Relaxed point defects in K2GaAlTeSe3 (Cmmm)

Each is one defect in a periodic cell, named by the atoms that it adds and removes. Nearby atoms may have rearranged, and its site needn't be the most stable one. Unless it was free, the lattice is the bulk crystal's, which may come from another functional.

One Se vacancy (Al6Ga6K12Se17Te6, charge +2), relaxed in r2SCAN:
47
Lattice="5.81 5.8483 6.594 -5.81 5.8483 6.594 0 -11.6966 6.594" pbc="T T T"
Ga -0.083 -0.004 1.768
Se -0.008 -1.871 3.297
Se -0.002 1.867 3.288
Ga -0.072 0 4.816
K 2.895 2.944 4.907
K -2.863 3.097 4.868
Al -0.031 -5.861 4.99
Se 0.073 4.027 6.432
Te -2.119 0.01 6.466
Se -0.057 -7.675 6.599
Se -0.053 -4.02 6.577
Te 1.849 -0.014 6.581
Te -3.966 5.856 6.605
Te 3.689 5.831 6.697
Al 0.948 5.861 7.626
Al -0.032 -5.833 8.185
K -2.911 -2.944 8.282
K 2.785 -2.942 8.299
K 2.937 2.768 8.313
K -2.941 2.879 8.275
Ga -0.077 0.008 8.369
Se -1.829 -5.803 9.842
Se 1.782 -5.842 9.802
Se -0.101 -1.851 9.873
Se 3.987 -0.047 9.919
Se -0.085 1.882 9.878
Se 1.764 5.861 9.889
Se -4.029 -0.004 9.968
Al -0.011 -5.811 11.396
K -3.019 -2.934 11.474
K 2.906 -2.884 11.491
Ga -0.091 0.001 11.465
K 2.955 2.768 11.499
K -2.995 2.863 11.552
Al 0.953 5.835 12.149
Se 0.081 -3.988 13.046
Te -2.052 -0.005 13.179
Te 1.875 0.001 13.187
Se 0.082 3.984 13.313
Se 0.083 7.677 13.337
K -3.007 -2.849 14.815
K 2.96 -2.787 14.869
Ga -0.097 -0.003 14.901
Al -0.006 5.811 14.961
Se -0.087 -1.883 16.486
Se -0.106 1.849 16.492
Ga -0.077 -0.009 17.998

One Se vacancy (Al6Ga6K12Se17Te6, charge -2), relaxed in r2SCAN:
47
Lattice="5.81 5.8483 6.594 -5.81 5.8483 6.594 0 -11.6966 6.594" pbc="T T T"
Ga 0.005 0.531 1.896
Se 0.007 -1.687 3.31
Ga 0.007 0.534 4.718
K -2.843 2.837 4.936
K 2.797 2.825 4.932
Al 0.001 -5.884 4.976
Se -0.001 -7.741 6.566
Se 0.004 -4.095 6.644
Se -0.005 4.01 6.622
Te -2.054 -0.002 6.732
Te 2.056 -0.003 6.745
Al -0.003 -5.943 8.208
Al 0 5.833 8.224
K 2.911 -2.961 8.278
K -2.931 -2.928 8.274
Ga -0.003 0.036 8.274
K -3.107 2.956 8.312
K 3.112 2.974 8.309
Se -1.773 -5.963 9.86
Se 1.766 -5.964 9.864
Se 0.001 -1.862 9.891
Se -4.039 -0.023 9.918
Se 4.036 -0.029 9.922
Se 0.006 1.885 9.916
Se -1.788 5.857 9.879
Se 1.786 5.855 9.883
Ga 0.009 0.012 11.426
Al -0.004 -5.916 11.549
K -2.895 -2.979 11.462
K 2.916 -2.962 11.469
K -3.085 3.021 11.5
K 3.101 3.003 11.498
Al -0.003 5.836 11.541
Te -3.752 -5.894 13.065
Te 3.765 -5.906 13.06
Se 0.007 -4.071 13.157
Te -1.97 -0.025 13.168
Te 1.979 -0.023 13.179
Se -0.007 4.023 13.168
Se -0.001 7.628 13.171
K -2.914 -3.009 14.833
K 2.925 -3.04 14.834
Al -0.005 5.821 14.827
Ga 0.001 -0.052 14.92
Se 0.003 -1.912 16.467
Se 0.003 1.814 16.463
Ga 0.007 -0.051 18.111

One Se vacancy (Al6Ga6K12Se17Te6, charge +1, atomic moments summing to 0.6 μB), relaxed in r2SCAN:
47
Lattice="5.81 5.8483 6.594 -5.81 5.8483 6.594 0 -11.6966 6.594" pbc="T T T"
Ga -0.122 -0.021 1.743
Se -0.054 -1.865 3.313
Se -0.042 1.858 3.269
Ga -0.114 0.014 4.837
K 2.912 2.935 4.893
K -2.892 3.078 4.872
Al -0.04 -5.857 4.996
Se 0.057 4.004 6.38
Te -2.142 0.028 6.542
Te 1.882 -0.006 6.524
Se -0.055 -7.676 6.595
Se -0.05 -4.019 6.581
Te 3.657 5.82 6.631
Te -3.926 5.847 6.669
Al 0.971 5.841 7.589
Al -0.041 -5.837 8.18
K -2.908 -2.927 8.291
K 2.811 -2.924 8.292
Ga -0.061 0.021 8.347
K 2.908 2.788 8.312
K -2.929 2.895 8.29
Se -1.842 -5.815 9.824
Se 1.774 -5.841 9.783
Se -0.05 -1.852 9.882
Se 3.969 -0.036 9.945
Se -0.05 1.898 9.91
Se 1.72 5.853 9.883
Se -4.032 -0.004 9.99
Al -0.023 -5.825 11.381
K -3.003 -2.957 11.482
K 2.908 -2.903 11.484
Ga -0.057 0 11.456
K 2.93 2.819 11.506
K -2.98 2.871 11.547
Al 0.966 5.855 12.177
Se 0.056 -4.003 13.012
Te -2.024 -0.005 13.176
Te 1.903 0.004 13.182
Se 0.059 4.002 13.356
Se 0.063 7.693 13.396
K -2.99 -2.855 14.82
K 2.931 -2.831 14.865
Ga -0.063 -0.003 14.904
Al -0.02 5.825 14.986
Se -0.048 -1.902 16.442
Se -0.056 1.853 16.47
Ga -0.061 -0.023 18.014

One Se vacancy (Al6Ga6K12Se17Te6, charge -1, atomic moments summing to 0.6 μB), relaxed in r2SCAN:
47
Lattice="5.81 5.8483 6.594 -5.81 5.8483 6.594 0 -11.6966 6.594" pbc="T T T"
Ga 0.004 0.256 1.995
Se 0.006 -1.96 3.3
Ga 0.011 0.205 4.642
K -2.953 2.932 4.946
K 2.907 2.923 4.94
Al 0.002 -5.881 4.962
Se 0.001 -7.71 6.592
Se 0.003 -4.083 6.618
Te -1.997 0.018 6.581
Te 2.005 0.014 6.597
Se -0.003 4.013 6.599
Te 3.821 5.845 6.608
Te -3.808 5.851 6.615
Al -0.002 -5.902 8.218
Ga -0.001 0.045 8.236
Al -0.002 5.836 8.218
K -2.914 -2.884 8.258
K 2.895 -2.917 8.264
K -3.013 2.897 8.299
K 3.011 2.923 8.297
Se -0.001 -1.835 9.844
Se -1.781 -5.928 9.881
Se 1.777 -5.926 9.883
Se -4.029 -0.04 9.898
Se 4.028 -0.041 9.901
Se 0.005 1.878 9.876
Se -1.785 5.861 9.879
Se 1.782 5.864 9.88
Ga 0.007 0.013 11.42
K -2.894 -2.976 11.475
K 2.915 -2.956 11.482
K 3.005 2.94 11.491
K -2.99 2.961 11.491
Al -0.002 5.848 11.546
Al -0.002 -5.89 11.553
Se 0.004 -4.053 13.163
Te -1.967 -0.005 13.17
Te 1.976 -0.004 13.18
Se -0.004 4.029 13.168
Se -0.002 7.642 13.183
Al -0.004 5.828 14.824
K 2.846 -2.968 14.857
K -2.84 -2.943 14.854
Ga 0.001 0.003 14.929
Se -0.001 -1.84 16.516
Se 0.003 1.854 16.497
Ga 0.008 0.021 18.147

One Te vacancy (Al6Ga6K12Se18Te5, charge +2), loosely relaxed in r2SCAN:
47
Lattice="5.81 5.8483 6.594 -5.81 5.8483 6.594 0 -11.6966 6.594" pbc="T T T"
Ga -0.664 -0.004 2.105
Se -0.039 -1.889 3.321
Se -0.037 1.874 3.336
Al 0.074 -5.858 4.948
K 2.932 2.763 4.919
K -2.916 2.985 4.928
Ga 0.047 -0.021 4.963
Se 0.059 -7.695 6.591
Se 0.081 -4.065 6.601
Te 2.024 -0.068 6.605
Te -1.946 0.038 6.608
Se -0.038 4.047 6.599
Te 3.714 5.842 6.593
Al 0.076 -5.873 8.216
Al 0.04 5.856 8.223
K 2.88 -2.979 8.273
K -2.757 -2.9 8.251
Ga 0.031 -0.009 8.334
K 2.853 2.796 8.299
K -2.873 2.917 8.328
Se 1.878 5.906 9.838
Se -1.709 -5.85 9.888
Se 1.875 -5.899 9.945
Se 0.034 -1.867 9.896
Se -3.947 -0.001 9.892
Se 4.096 -0.005 9.889
Se 0.037 1.863 9.879
Se -1.706 5.85 9.895
Ga 0.032 0.007 11.441
K -2.87 -2.955 11.453
K 2.871 -2.777 11.478
K -2.728 2.932 11.526
K 2.905 2.949 11.504
Al 0.039 -5.853 11.562
Al 0.083 5.873 11.565
Se -0.027 -4.043 13.185
Te -1.958 -0.042 13.156
Te 2.023 0.068 13.175
Se 0.087 4.064 13.179
Se 0.07 7.694 13.193
Ga 0.035 0.017 14.805
Al 0.075 5.856 14.833
K -2.909 -2.965 14.852
K 2.921 -2.781 14.861
Se -0.056 -1.872 16.439
Se -0.052 1.883 16.448
Ga -0.685 0.006 17.668

One Te vacancy (Al6Ga6K12Se18Te5, charge +1, atomic moments summing to 0.6 μB), loosely relaxed in r2SCAN:
47
Lattice="5.81 5.8483 6.594 -5.81 5.8483 6.594 0 -11.6966 6.594" pbc="T T T"
Ga -0.944 0.025 2.342
Se 0.021 -1.868 3.448
Se -0.002 1.924 3.464
Al 0.066 -5.85 4.944
K 2.97 2.822 4.939
K -2.941 3.009 4.925
Ga 0.112 0.018 5.02
Se 0.051 -7.691 6.568
Se 0.066 -4.066 6.605
Te -1.929 0.052 6.642
Se -0.042 4.051 6.627
Te 3.874 5.846 6.593
Te 2.076 -0.028 6.681
Al 0.051 -5.884 8.2
K -2.788 -2.911 8.249
Al 0.054 5.873 8.225
K 2.913 -2.998 8.258
K -2.921 2.946 8.33
K 2.916 2.885 8.312
Ga 0.044 0.001 8.353
Se -1.716 -5.856 9.889
Se 1.857 -5.918 9.887
Se 0.046 -1.884 9.883
Se -3.955 0.001 9.891
Se 4.087 -0.004 9.89
Se 0.049 1.878 9.891
Se -1.712 5.859 9.892
Se 1.86 5.907 9.896
Ga 0.051 -0.007 11.419
K -2.923 -2.986 11.452
K 2.934 -2.862 11.465
K -2.765 2.945 11.528
K 2.943 2.965 11.516
Al 0.053 -5.878 11.558
Al 0.056 5.881 11.583
Te -1.939 -0.056 13.113
Te 2.069 0.029 13.11
Se -0.027 -4.054 13.156
Se 0.068 4.064 13.177
Se 0.058 7.69 13.214
K 2.956 -2.842 14.839
Ga 0.088 -0.015 14.75
Al 0.064 5.848 14.837
K -2.927 -2.992 14.855
Se -0.014 -1.917 16.311
Se -0.002 1.875 16.32
Ga -0.952 -0.017 17.438

One Ga vacancy (Al6Ga5K12Se18Te6, charge -3), loosely relaxed in r2SCAN:
47
Lattice="5.81 5.8483 6.594 -5.81 5.8483 6.594 0 -11.6966 6.594" pbc="T T T"
Se 0.006 -2.022 3.49
Se 0.004 2.072 3.503
Ga 0.008 0.025 4.628
Al 0.001 -5.819 4.937
K -2.825 2.986 4.907
K 2.821 2.971 4.913
Se -0.003 -7.655 6.513
Se 0.002 -4.051 6.605
Te -1.976 0.037 6.592
Te 1.981 0.04 6.607
Se 0.002 4.058 6.674
Al 0 -5.876 8.199
Al 0.005 5.874 8.249
K -2.915 -2.906 8.272
K 2.908 -2.929 8.274
Ga -0.002 0.055 8.262
K -3.152 3.068 8.271
K 3.164 3.104 8.271
Se -1.765 -5.852 9.836
Se 1.767 -5.845 9.832
Se 0.001 -1.826 9.863
Se -4.026 -0.003 9.874
Se 4.026 -0.009 9.876
Se 0.001 1.878 9.908
Se -1.782 5.853 9.915
Se 1.785 5.856 9.923
K -2.873 -2.995 11.491
K 2.889 -2.969 11.492
Ga 0.004 0.013 11.459
K -2.975 2.948 11.501
K 2.981 2.927 11.496
Al -0.001 5.847 11.549
Al 0.005 -5.882 11.558
Te -3.73 -5.838 13.067
Te 3.743 -5.841 13.054
Se 0.01 -4.029 13.187
Te -1.968 -0.043 13.195
Te 1.971 -0.036 13.205
Se -0.002 4.024 13.184
Se -0.001 7.639 13.184
Al -0.002 5.841 14.812
K -3.146 -3.073 14.898
K 3.147 -3.096 14.896
Ga -0.001 -0.047 14.983
Se 0.001 -1.898 16.494
Se 0.007 1.846 16.467
Ga 0.01 -0.029 18.208

One Ga vacancy (Al6Ga5K12Se18Te6, charge -2, atomic moments summing to 0.6 μB), relaxed in r2SCAN:
47
Lattice="5.81 5.8483 6.594 -5.81 5.8483 6.594 0 -11.6966 6.594" pbc="T T T"
Se 0.01 -2.02 3.485
Se 0.005 2.077 3.506
Ga 0.01 0.024 4.634
K 2.842 2.946 4.939
K -2.842 2.958 4.94
Al 0.001 -5.806 4.965
Se -0.002 -7.64 6.571
Te -1.979 0.038 6.582
Te 1.988 0.044 6.598
Se 0.003 -4.046 6.653
Se 0.002 4.071 6.681
Ga -0.001 0.049 8.246
Al 0 -5.859 8.251
K -2.889 -2.881 8.262
K 2.881 -2.909 8.262
K -3.127 2.977 8.306
K 3.137 3.022 8.302
Al 0.003 5.877 8.276
Se -1.78 -5.845 9.909
Se 1.785 -5.84 9.906
Se 0 -1.833 9.851
Se -4.032 -0.015 9.895
Se 4.031 -0.021 9.898
Se 0.001 1.887 9.877
Se -1.787 5.865 9.916
Se 1.79 5.868 9.923
Ga 0.004 0.021 11.412
K -2.912 -3.002 11.504
K 2.926 -2.97 11.5
K -2.967 2.977 11.507
K 2.982 2.952 11.502
Al 0.006 -5.884 11.58
Al -0.001 5.846 11.558
Te 3.994 -5.855 13.145
Te -1.984 -0.031 13.14
Te -3.998 -5.863 13.163
Se 0.01 -4.041 13.193
Te 1.985 -0.025 13.15
Se -0.004 4.021 13.186
Se 0.002 7.64 13.191
Al -0.003 5.833 14.823
K -3.148 -3.025 14.913
K 3.149 -3.044 14.914
Ga -0.002 -0.043 14.85
Se 0.001 -1.909 16.382
Se 0.004 1.846 16.378
Ga 0.007 -0.039 17.947

One Al vacancy (Al5Ga6K12Se18Te6, charge -3), relaxed in r2SCAN:
47
Lattice="5.81 5.8483 6.594 -5.81 5.8483 6.594 0 -11.6966 6.594" pbc="T T T"
Ga -0.001 0.065 1.763
Se 0.003 -1.842 3.267
Se -0.001 1.853 3.468
Al -0.002 -5.846 4.835
Ga 0.007 -0.084 4.92
K 2.969 2.943 4.891
K -2.952 2.969 4.904
Se -0.01 -7.822 6.079
Se -0.003 -3.891 6.126
Te -1.979 -0.06 6.635
Te 1.989 -0.053 6.638
Se -0.007 4.034 6.752
K 2.305 -3.391 8.273
K -2.341 -3.332 8.274
Ga 0.006 -0.008 8.336
K -2.931 2.945 8.268
K 2.925 2.97 8.259
Al 0.002 5.902 8.271
Se -3.991 -0.004 9.726
Se 3.996 -0.006 9.718
Se 0.008 1.875 9.883
Se -1.792 5.855 9.929
Se 1.802 5.868 9.927
Se 0.014 -1.827 9.95
Se -1.919 -5.868 10.273
Se 1.926 -5.868 10.292
K 2.967 -2.927 11.431
K -2.94 -2.944 11.457
Ga 0.014 0.047 11.484
K -2.906 2.926 11.497
K 2.922 2.9 11.482
Al 0.007 5.83 11.539
Al -0.003 -5.83 11.625
Te -1.974 -0.017 13.15
Se 0.008 4.003 13.111
Te 1.99 -0.023 13.166
Se 0.007 7.651 13.151
Te -3.84 -5.763 13.259
Te 3.843 -5.774 13.252
Se 0.009 -3.993 13.307
K 3.484 -2.567 14.847
K -3.532 -2.516 14.848
Al 0.005 5.798 14.755
Ga 0.003 -0.034 14.916
Se 0.009 1.843 16.396
Se -0.005 -1.846 16.521
Ga 0.004 0.068 18.074

One Al vacancy (Al5Ga6K12Se18Te6, charge -2, atomic moments summing to 0.6 μB), relaxed in r2SCAN:
47
Lattice="5.81 5.8483 6.594 -5.81 5.8483 6.594 0 -11.6966 6.594" pbc="T T T"
Ga 0.006 0.04 1.723
Se 0.005 -1.85 3.22
Se 0.003 1.834 3.397
Al -0.004 -5.819 4.854
Ga 0.007 -0.098 4.895
K 2.999 2.846 4.878
K -2.983 2.877 4.88
Se -0.005 -7.788 6.124
Se -0.018 -3.854 6.131
Te -1.968 -0.051 6.615
Te 1.976 -0.057 6.624
Se -0.006 4.018 6.846
K 2.944 2.953 8.25
K 2.302 -3.374 8.262
K -2.407 -3.271 8.253
Ga 0.001 -0.007 8.33
K -2.944 2.932 8.262
Al 0.007 5.881 8.38
Se -3.988 0.011 9.745
Se 3.994 0.006 9.733
Se 0.004 -1.836 9.944
Se 0.007 1.873 9.877
Se -1.807 5.828 9.979
Se 1.825 5.837 9.977
Se 1.861 -5.865 10.419
Se -1.845 -5.849 10.396
K -2.99 -2.838 11.412
K 3.024 -2.825 11.379
Ga 0.015 0.047 11.462
K -2.897 2.926 11.492
K 2.906 2.901 11.469
Al 0.011 5.799 11.581
Al 0 -5.818 11.863
Te -3.837 -5.777 13.108
Te 3.85 -5.781 13.103
Te -1.986 0.002 13.129
Te 2.003 -0.014 13.143
Se 0.013 3.988 13.155
Se 0.01 7.64 13.161
Se 0.016 -3.981 13.446
K 3.432 -2.594 14.824
K -3.46 -2.541 14.835
Ga 0.003 -0.02 14.848
Al 0.007 5.796 14.78
Se 0.01 1.86 16.333
Se -0.009 -1.844 16.449
Ga 0.007 0.067 17.958

One interstitial Se atom (Al6Ga6K12Se19Te6, charge -2), relaxed in r2SCAN:
49
Lattice="5.81 5.8483 6.594 -5.81 5.8483 6.594 0 -11.6966 6.594" pbc="T T T"
Ga -0.048 -0.061 1.77
Se -0.046 1.853 3.217
Se -0.057 -1.922 3.27
Ga -0.039 -0.024 4.874
K -2.897 2.962 4.887
K 2.82 2.954 4.885
Al -0.06 -5.749 4.963
Te -2.2 -0.003 6.273
Te 2.134 -0.004 6.255
Se -0.045 3.901 6.498
Se -1.335 -7.251 6.551
Se 1.285 -7.226 6.564
Se -0.062 -3.924 6.629
Te -3.866 5.778 6.646
Te 3.784 5.783 6.631
Al -0.04 -5.825 8.183
Ga -0.024 0.268 8.216
Al -0.055 5.65 8.203
K -2.909 -2.689 8.268
K 2.804 -2.708 8.27
K -2.815 2.749 8.28
K 2.694 2.773 8.279
Se -4.103 0.111 9.842
Se 3.974 0.124 9.846
Se -1.825 5.702 9.835
Se 1.707 5.712 9.842
Se -1.811 -5.884 9.911
Se 1.73 -5.858 9.918
Se -0.057 -1.91 9.994
Se -0.058 2.154 10.341
K -2.645 -3.155 11.441
K 2.542 -3.128 11.445
Ga -0.038 0.029 11.36
Al -0.042 -5.933 11.54
K -3.001 2.862 11.506
K 2.874 2.874 11.508
Al -0.065 5.758 11.534
Se -0.047 7.681 13.064
Se -0.052 -4.18 13.229
Te -1.923 -0.034 13.277
Te 1.846 -0.041 13.277
Se -0.063 4.077 13.297
Al -0.067 5.971 14.791
K 2.594 -3.166 14.969
K -2.684 -3.147 14.975
Ga -0.034 0.038 15.066
Se -0.034 -1.854 16.581
Se -0.034 1.891 16.627
Ga -0.035 0.007 18.157

One interstitial Te atom (Al6Ga6K12Se18Te7, charge -2), loosely relaxed in r2SCAN:
49
Lattice="5.81 5.8483 6.594 -5.81 5.8483 6.594 0 -11.6966 6.594" pbc="T T T"
Ga 0.127 -0.346 1.655
Se 0.015 -2.415 2.717
Se 0.662 1.15 3.472
Al 0.13 -5.692 4.926
K -3.361 2.77 5.006
K 2.871 2.998 4.986
Ga 0.154 -0.914 5.172
Se 0.157 -7.54 6.44
Se 0.082 -3.974 6.664
Te -2.012 0.112 6.696
Se 0.046 4.064 6.665
Te 2.207 0.143 6.922
Al 0.082 -5.885 8.243
Al -0.029 5.849 8.239
K 2.868 -2.848 8.332
K -2.885 -2.739 8.27
Ga 0.044 0.128 8.296
K -2.748 2.966 8.274
K 2.811 3.092 8.309
Te -0.697 -8.399 9.812
Se -1.782 -5.52 9.816
Se -3.961 0.113 9.826
Se 1.849 -5.647 9.95
Se 0.026 -1.749 9.942
Se 0.024 1.984 9.948
Se -1.807 5.785 9.862
Se 1.763 5.874 9.884
Se 4.105 0.079 9.964
Al -0.024 -5.938 11.5
K -2.853 -2.795 11.485
K 3.093 -2.721 11.536
Ga 0.019 0.113 11.458
K 3.112 3.009 11.493
K -2.955 3.067 11.521
Al -0.047 5.752 11.517
Te -3.778 -5.853 13.023
Se -0.133 7.598 13.036
Se -0.138 -4.077 13.155
Te -1.975 0.115 13.178
Te 1.974 0.118 13.226
Se 0.023 4.031 13.228
Te 3.891 -5.664 13.262
K 2.282 -2.946 14.791
Al -0.003 5.95 14.812
K -3.014 -2.885 14.866
Ga -0.039 0.134 14.907
Se -0.19 -1.727 16.477
Se 0.017 1.983 16.473
Ga -0.031 0.135 18.055

One interstitial Te atom (Al6Ga6K12Se18Te7, charge -1, atomic moments summing to 0.6 μB), loosely relaxed in r2SCAN:
49
Lattice="5.81 5.8483 6.594 -5.81 5.8483 6.594 0 -11.6966 6.594" pbc="T T T"
Ga 0.141 -0.321 1.63
Se 0.041 -2.265 2.998
Se 0.702 1.238 3.388
Al 0.106 -5.691 4.909
Ga 0.132 -0.622 5.038
K -3.398 2.775 4.991
K 2.899 3.027 4.979
Se 0.127 -7.507 6.457
Se 0.072 -3.928 6.597
Te -1.971 0.064 6.605
Se 0.073 4.068 6.689
Te 2.136 0.03 6.797
Al 0.078 -5.807 8.214
K 2.882 -2.878 8.338
K -2.882 -2.763 8.27
Ga 0.033 0.04 8.312
K -2.74 2.937 8.258
K 2.86 2.987 8.305
Al -0.016 5.853 8.264
Te -0.72 -8.338 9.833
Se -1.776 -5.513 9.814
Se -3.965 0.097 9.816
Se 1.84 -5.628 9.933
Se 4.079 0.065 9.93
Se 0.034 1.921 9.904
Se -1.795 5.804 9.9
Se 1.773 5.865 9.921
Se 0.014 -1.798 9.951
Al -0.012 -5.931 11.513
K -2.882 -2.807 11.491
K 3.069 -2.752 11.548
Ga 0.019 0.076 11.466
K -2.877 3.014 11.507
K 2.976 2.959 11.503
Al -0.038 5.792 11.554
Te -3.768 -5.879 13.035
Se -0.123 7.627 13.144
Se -0.136 -4.079 13.169
Te -1.981 0.106 13.17
Te 1.97 0.093 13.233
Se 0.027 4.033 13.224
Te 3.89 -5.711 13.285
K 2.291 -2.958 14.795
K -2.966 -2.837 14.844
Al 0 5.891 14.828
Ga -0.047 0.13 14.911
Se -0.187 -1.735 16.481
Se 0.013 1.973 16.489
Ga -0.031 0.119 18.057

One interstitial K atom (Al6Ga6K13Se18Te6, charge +1), relaxed in r2SCAN:
49
Lattice="5.81 5.8483 6.594 -5.81 5.8483 6.594 0 -11.6966 6.594" pbc="T T T"
Ga 0.083 -0.102 1.847
Se 0.032 -1.99 3.347
Se 0.339 1.658 3.521
Al 0.142 -5.605 4.834
K -2.92 2.872 4.94
Ga 0.14 -0.224 5.014
K 2.958 2.92 5.03
Se 0.361 -7.398 6.41
Se 0.072 -3.853 6.542
Se 0.006 3.914 6.498
Te -1.888 -0.025 6.62
Te -3.872 5.838 6.607
Te 2.086 -0.06 6.719
Te 3.799 6.008 6.783
Al 0.161 -5.652 8.147
Al -0.123 5.672 8.166
K -1.44 -8.62 8.302
K -2.856 -2.863 8.294
K 2.983 -2.912 8.308
K -2.886 2.89 8.279
K 2.932 2.93 8.32
Ga 0.068 -0.015 8.387
Se -1.725 -5.849 9.741
Se -3.915 0.119 9.783
Se 1.718 5.812 9.816
Se 1.839 -5.781 9.905
Se 4.115 0.09 9.875
Se 0.078 1.857 9.933
Se -1.824 5.763 9.886
Se 0.062 -1.865 9.967
Al -0.013 -5.963 11.45
K -2.854 -2.893 11.464
K 3.004 -2.77 11.477
Ga 0.068 0.01 11.515
K 2.89 2.906 11.539
K -2.767 2.955 11.508
Al -0.02 5.819 11.525
Se -0.332 -4.234 13.07
Se 0.025 7.671 13.113
Te -1.922 0.055 13.206
Se 0.059 4.043 13.188
Te 1.991 -0.024 13.331
Al 0.064 5.894 14.776
K 1.554 -3.041 14.897
K -2.897 -2.895 14.907
Ga -0.062 0.146 15.02
Se 0.026 2.017 16.559
Se -0.296 -1.638 16.683
Ga -0.086 0.22 18.195

One interstitial Ga atom (Al6Ga7K12Se18Te6, charge +3), loosely relaxed in r2SCAN:
49
Lattice="5.81 5.8483 6.594 -5.81 5.8483 6.594 0 -11.6966 6.594" pbc="T T T"
Ga -0.06 -0.437 1.876
Se -0.065 1.757 3.142
Se -0.05 -2.177 3.399
Al -0.029 -5.685 4.743
K -2.877 2.919 4.886
K 2.798 2.885 4.878
Ga -0.037 -0.347 4.987
Te -2.025 -0.023 6.539
Te 1.952 -0.034 6.54
Se 0.057 -7.516 6.624
Se -0.021 -4.108 6.573
Se -0.035 4.053 6.58
Ga -0.057 -9.735 7.31
K -2.968 -2.916 8.245
K 2.91 -2.937 8.239
Al -0.047 5.858 8.226
Ga -0.037 0.001 8.29
K -2.84 2.881 8.272
K 2.751 2.892 8.27
Al -0.021 -5.741 8.379
Se -0.026 -1.86 9.83
Se -4.038 0.042 9.803
Se 3.976 0.02 9.813
Se -0.028 1.854 9.837
Se -1.835 -5.851 9.924
Se 1.781 -5.81 9.947
Se -1.841 5.882 9.861
Se 1.754 5.884 9.857
K -2.79 -2.848 11.431
K 2.75 -2.811 11.421
Ga -0.014 -0.002 11.418
K -2.739 2.949 11.475
K 2.682 2.931 11.483
Al -0.039 5.911 11.508
Al -0.034 -5.826 11.574
Se -0.033 4.097 13.134
Se -0.04 7.742 13.148
Te 3.845 -5.698 13.226
Se -0.051 -4.02 13.184
Te -1.984 0.038 13.154
Te 1.949 0.032 13.174
Te -3.941 -5.71 13.254
Al -0.033 5.898 14.739
K 2.541 -2.853 14.907
K -2.656 -2.802 14.899
Ga -0.029 0.048 14.88
Se -0.042 -1.844 16.501
Se -0.023 1.9 16.513
Ga -0.029 0.001 17.947

One interstitial Ga atom (Al6Ga7K12Se18Te6, charge +1), loosely relaxed in r2SCAN:
49
Lattice="5.81 5.8483 6.594 -5.81 5.8483 6.594 0 -11.6966 6.594" pbc="T T T"
Ga 0.093 -0.043 1.789
Se 0.019 -1.888 3.342
Se 0.288 1.831 3.372
K -2.811 2.887 4.8
Al 0.086 -5.705 4.918
Ga 0.075 -0.088 4.958
K 2.945 2.966 5.04
Se 0.013 3.891 6.548
Se 0.391 -7.524 6.595
Se 0.056 -3.941 6.594
Te -1.936 -0.007 6.6
Te -3.856 5.818 6.571
Te 2.026 -0.006 6.67
Ga -1.319 -8.552 8.245
Al 0.208 -5.687 8.247
Al -0.134 5.651 8.217
K -2.87 -2.884 8.3
K 2.947 -2.878 8.345
K -2.974 2.869 8.255
K 2.949 2.938 8.338
Ga 0.027 0.001 8.371
Se -1.677 -5.967 9.769
Se -3.971 0.05 9.863
Se 0.036 1.865 9.923
Se -1.858 5.769 9.916
Se 1.688 5.754 9.87
Se 1.883 -5.761 9.978
Se 0.037 -1.849 9.951
Se 4.068 0.037 9.95
Al 0.017 -5.99 11.507
K -2.83 -2.932 11.481
Ga 0.04 0.023 11.517
K -2.818 2.949 11.512
K 2.946 -2.822 11.607
K 2.842 2.893 11.551
Al -0.054 5.799 11.567
Se -0.314 -4.256 13.106
Te -1.951 0.052 13.213
Se 0.008 4.021 13.234
Se 0.001 7.639 13.172
Te 1.952 -0.02 13.336
Te 3.813 -5.666 13.391
Al 0.015 5.856 14.832
K -2.808 -2.941 14.92
K 1.59 -3.085 14.96
Ga -0.08 0.14 15.026
Se 0.009 2.022 16.567
Se -0.305 -1.641 16.688
Ga -0.098 0.213 18.189

One interstitial Ga atom (Al6Ga7K12Se18Te6, charge +2, atomic moments summing to 0.6 μB), loosely relaxed in r2SCAN:
49
Lattice="5.81 5.8483 6.594 -5.81 5.8483 6.594 0 -11.6966 6.594" pbc="T T T"
Ga 0.23 -0.083 1.802
Se 0.013 -1.909 3.335
Se 0.368 1.837 3.358
Al 0.021 -5.703 4.893
K -2.942 2.814 4.88
Ga 0.007 -0.151 4.983
K 2.98 3.015 5.054
Se 0.38 -7.602 6.609
Se 0.007 -3.992 6.609
Te -1.986 -0.029 6.602
Te 1.983 0.029 6.638
Se 0.034 3.864 6.582
Al 0.234 -5.745 8.231
Al -0.113 5.673 8.208
Ga -1.079 -8.689 8.297
K -2.918 -2.888 8.292
K 2.931 -2.847 8.319
K -2.932 2.856 8.291
K 2.916 2.98 8.343
Ga -0.006 0.019 8.363
Se -1.653 -6.284 9.704
Se 0.002 -1.842 9.926
Se -4.011 0.04 9.884
Se 4.016 0.049 9.933
Se -0.011 1.872 9.921
Se -1.856 5.791 9.895
Se 1.686 5.804 9.873
Se 1.876 -5.751 9.976
Al 0.033 -6.074 11.511
K -2.797 -2.901 11.482
K 2.858 -2.79 11.548
Ga -0.016 0.024 11.505
K 2.771 2.897 11.544
K -2.836 2.96 11.524
Al -0.071 5.827 11.566
Te -3.781 -5.882 13.143
Se -0.236 -4.266 13.056
Te -1.994 0.054 13.226
Se -0.026 4.042 13.224
Se -0.023 7.662 13.19
Te 1.904 0.012 13.314
Te 3.909 -5.462 13.482
Al -0.014 5.864 14.833
K -2.71 -2.952 14.918
K 1.674 -2.986 14.948
Ga -0.11 0.177 15.026
Se 0.011 2.071 16.557
Se -0.284 -1.59 16.719
Ga -0.033 0.292 18.186
